Relaxed structures from a DFT study of W at the coincidence interface of Ru(0001) with Al-terminated α-Al2O3(0001)

They can include metastable forms and reference structures, such as a clean host or a free molecule. Learned potentials proposed many of the starting structures, and made any amorphous part.

A slab (Al32O48Ru83W), relaxed in r2SCAN with the first 28 atoms held:
164
Lattice="8.113 4.684 0 -8.113 4.684 0 0 0 35.43" pbc="T T F"
O 1.324 0.843 13.208
O 0.068 3.117 13.208
O 2.665 3.068 13.208
O -2.732 3.185 13.208
O 5.381 3.185 13.208
O -1.392 5.41 13.208
O 6.721 5.41 13.208
O -3.989 5.459 13.208
O 1.324 5.527 13.208
O 4.124 5.459 13.208
O 0.068 7.801 13.208
O 2.665 7.752 13.208
Al -1.352 2.343 13.822
Al -5.409 4.685 13.822
Al 2.704 4.685 13.822
Al -1.352 7.027 13.822
Ru 0.008 1.559 16.278
Ru 2.703 1.57 16.278
Ru -4.049 3.901 16.278
Ru -1.353 3.912 16.278
Ru 1.346 3.899 16.278
Ru 4.064 3.901 16.278
Ru 6.76 3.912 16.278
Ru -2.711 6.241 16.278
Ru 0.008 6.243 16.278
Ru 5.402 6.241 16.278
Ru 2.703 6.254 16.278
Ru 1.346 8.583 16.278
Al 0 0.001 6.503
Al -4.056 2.343 6.503
Al 4.056 2.343 6.503
Al 0 4.685 6.503
O 2.595 1.544 6.695
O 0.039 1.667 6.695
O 1.423 3.818 6.695
O -1.462 3.886 6.695
O 6.651 3.886 6.695
O -4.018 4.008 6.695
O 4.095 4.008 6.695
O -2.633 6.16 6.695
O 2.594 6.228 6.695
O 5.48 6.16 6.695
O 0.039 6.351 6.695
O 1.423 8.502 6.695
Al -1.352 2.343 7.598
Al -5.409 4.685 7.598
Al 2.704 4.685 7.598
Al -1.352 7.027 7.598
Al 1.352 2.343 7.856
Al -2.704 4.685 7.856
Al 5.409 4.685 7.856
Al 1.352 7.027 7.856
O -1.351 0.883 8.862
O -2.617 3.071 8.862
O -0.089 3.074 8.862
O -5.407 3.225 8.862
O 2.706 3.225 8.862
O -6.673 5.413 8.862
O -4.146 5.416 8.863
O 1.44 5.413 8.862
O 3.967 5.416 8.863
O -1.351 5.567 8.863
O -2.617 7.755 8.862
O -0.089 7.758 8.862
Al 0 0.001 9.744
Al -4.056 2.343 9.744
Al 4.056 2.343 9.744
Al 0 4.685 9.744
Al -1.352 2.343 10.197
Al -5.409 4.685 10.197
Al 2.704 4.685 10.197
Al -1.352 7.027 10.197
O 0.01 1.455 11.061
O 2.792 1.625 11.061
O -4.046 3.797 11.061
O 4.067 3.797 11.061
O 1.254 3.949 11.061
O -1.264 3.966 11.061
O 6.849 3.966 11.061
O 0.01 6.139 11.061
O -2.803 6.291 11.061
O 2.792 6.309 11.061
O 5.311 6.291 11.061
O 1.254 8.633 11.061
Al 1.352 2.343 12.045
Al -2.704 4.685 12.046
Al 5.409 4.685 12.045
Al 1.352 7.027 12.045
Al 0 0.001 12.317
Al -4.056 2.343 12.317
Al 4.057 2.343 12.317
Al 0 4.685 12.317
Ru 0.002 0.001 18.33
Ru -4.055 2.343 18.331
Ru -1.352 2.342 18.305
Ru 1.353 2.345 18.335
Ru 4.058 2.343 18.33
Ru -5.408 4.685 18.306
Ru -2.703 4.685 18.334
Ru 0.003 4.684 18.331
Ru 2.704 4.684 18.305
Ru 5.41 4.685 18.334
Ru -1.351 7.027 18.305
Ru 1.354 7.027 18.334
Ru -2.703 1.562 20.459
Ru 0 1.562 20.462
Ru 2.706 1.562 20.462
Ru -6.76 3.903 20.459
Ru -4.055 3.903 20.461
Ru -1.351 3.903 20.462
Ru 1.352 3.903 20.47
Ru 4.058 3.902 20.462
Ru 6.762 3.904 20.461
Ru -2.704 6.246 20.459
Ru 0.002 6.246 20.462
Ru 2.704 6.247 20.462
Ru -4.054 2.343 22.601
Ru -1.35 2.342 22.599
Ru 1.355 2.341 22.603
Ru -8.111 4.684 22.601
Ru -5.406 4.684 22.598
Ru -2.703 4.684 22.601
Ru 0.001 4.685 22.602
Ru 2.708 4.685 22.599
Ru 5.412 4.685 22.602
Ru -4.054 7.026 22.603
Ru -1.35 7.027 22.598
Ru 1.354 7.027 22.604
Ru -2.701 1.562 24.742
Ru -0.004 1.562 24.734
Ru -6.757 3.904 24.742
Ru -4.054 3.904 24.74
Ru -1.352 3.897 24.734
Ru 1.356 3.904 24.743
Ru 4.062 3.897 24.734
Ru -5.398 6.247 24.733
Ru -2.701 6.246 24.742
Ru 0.008 6.252 24.733
Ru 2.703 6.252 24.734
Ru -1.349 8.587 24.74
Ru -4.046 2.344 26.875
Ru -1.347 2.343 26.886
Ru 1.359 2.345 26.881
Ru -8.104 4.684 26.875
Ru -5.405 4.684 26.874
Ru -2.699 4.689 26.875
Ru 0.007 4.686 26.881
Ru 2.71 4.686 26.878
Ru 5.417 4.689 26.876
Ru -4.048 7.027 26.888
Ru -1.349 7.027 26.874
Ru 1.359 7.03 26.889
Ru -2.7 1.562 28.926
Ru -0.008 1.558 28.935
Ru -6.754 3.908 28.926
Ru -4.049 3.905 28.93
Ru -1.357 3.895 28.935
W 1.36 3.906 28.92
Ru 4.076 3.896 28.934
Ru -5.389 6.243 28.934
Ru -2.695 6.247 28.926
Ru 0.01 6.261 28.934
Ru 2.709 6.263 28.934
Ru -1.345 8.59 28.93
